Relaxed surfaces of Zr2Ru (Fd-3m)

Miller indices refer to the conventional cell with roughly a = 12.3 Å. A slab's termination, or an adsorbate's site, needn't be the most stable one. Unless it was free, the lattice is the bulk crystal's, which may come from another functional.

A (531) slab (40 Ru and 80 Zr atoms), relaxed in r2SCAN with the first 47 atoms held:
120
Lattice="15.1919 0 0 -2.532 14.9794 0 0 0 25.4899" pbc="T T F"
Zr 6.01 2.625 10.917
Zr 11.074 6.358 10.91
Zr 10.128 9.416 11.04
Ru 4.103 12.558 10.957
Ru 0.961 6.273 11.122
Zr 1.586 1.227 11.163
Zr 9.182 12.474 11.169
Zr 3.478 7.333 11.441
Ru 8.557 7.201 11.627
Zr 9.182 2.202 11.693
Zr 3.173 4.063 11.7
Ru 6.986 14.02 11.753
Ru 12.66 8.869 12.044
Zr 12.019 13.912 11.952
Zr 0 3.852 12.088
Zr -1.266 11.342 12.088
Zr 6.33 11.342 12.088
Ru 0 13.814 12.132
Zr 0.641 8.771 12.224
Ru 5.674 8.663 12.423
Ru 6.635 0.503 12.549
Zr 12.019 3.64 12.476
Zr 6.01 5.502 12.483
Zr 11.714 0.371 12.735
Zr 13.606 6.477 13.013
Zr 3.478 10.21 13.007
Ru 14.231 1.431 13.054
Zr 2.532 13.267 13.136
Ru 8.557 10.125 13.219
Zr 4.118 1.346 13.266
Zr 9.182 5.079 13.259
Zr 11.074 11.184 13.538
Ru 0.961 11.053 13.724
Ru 1.922 2.893 13.85
Zr 1.586 6.054 13.79
Zr 10.769 7.915 13.796
Zr 6.955 2.785 14.049
Ru 5.064 12.721 14.141
Zr 1.266 0.214 14.185
Zr 8.862 0.214 14.185
Ru 10.128 2.687 14.229
Zr 7.596 7.704 14.185
Zr 8.237 12.623 14.321
Ru -1.922 12.515 14.52
Ru 14.231 4.355 14.646
Zr 4.423 7.492 14.573
Zr 13.606 9.354 14.58
Zr 6.443 9.172 7.641
Zr 14.167 3.688 7.805
Zr 12.403 6.298 7.846
Zr 6.353 3.708 7.925
Ru 13.156 1.131 7.958
Ru 6.851 6.344 8.044
Zr 12.951 10.462 8.022
Zr 0.557 0.991 8.192
Ru -0.246 6.033 8.446
Zr 9.623 10.762 8.359
Zr 9.132 7.516 8.519
Ru 5.683 1.15 8.567
Zr 3.412 12.757 8.571
Zr 2.441 5.544 8.835
Ru 4.109 7.663 8.781
Zr 3.528 2.466 8.93
Zr 1.639 8.63 8.943
Zr 11.147 13.692 8.917
Ru 11.515 8.521 8.978
Zr 6.634 12.318 9.101
Ru 8.386 2.433 9.262
Zr 11.163 3.548 9.304
Zr 10.816 0.2 9.621
Ru 0.931 3.296 9.554
Zr -0.872 13.218 9.6
Ru 7.611 10.044 9.747
Ru 4.934 4.945 9.787
Ru -0.488 10.327 9.819
Zr 4.406 10.014 9.869
Zr -1.271 7.749 10.003
Zr 5.085 14.972 10.042
Zr 8.24 4.905 10.078
Ru 11.829 11.451 10.078
Ru 13.338 4.703 10.224
Zr 6.399 7.537 10.19
Zr 13.576 1.702 10.361
Zr 1.886 14.778 10.414
Zr 1.605 11.474 10.681
Zr 4.038 4.225 14.905
Zr 12.772 2.119 15.129
Zr 11.088 14.041 15.127
Ru 6.709 5.305 15.168
Zr 6.032 10.42 15.151
Ru 0.967 14.047 15.195
Zr 11.615 5.159 15.367
Zr 1.602 8.887 15.373
Zr 5.99 0.083 15.61
Ru 9.444 6.74 15.718
Zr 9.159 9.869 15.848
Zr 3.22 11.836 15.8
Zr -0.703 6.554 16.113
Zr 0.024 11.649 16.129
Ru 8.437 14.791 16.077
Zr 1.059 3.806 16.235
Ru 2.597 6.444 16.178
Ru 8.199 1.531 16.292
Ru -0.159 1.204 16.405
Zr 3.156 1.421 16.407
Zr 8.803 4.148 16.405
Ru 6.332 8.186 16.499
Zr 12.049 11.261 16.612
Zr 6.047 13.448 16.654
Zr 11.742 7.989 16.871
Ru 11.188 2.688 17.035
Zr 5.939 2.783 17.11
Ru -1.309 9.227 17.073
Zr -1.672 14.105 17.139
Zr 5.173 5.943 17.244
Zr 9.126 12.733 17.244
Zr 4.171 9.086 17.268
Ru 3.63 3.782 17.476
Zr 13.167 3.938 17.645
Zr 12.905 0.731 17.846
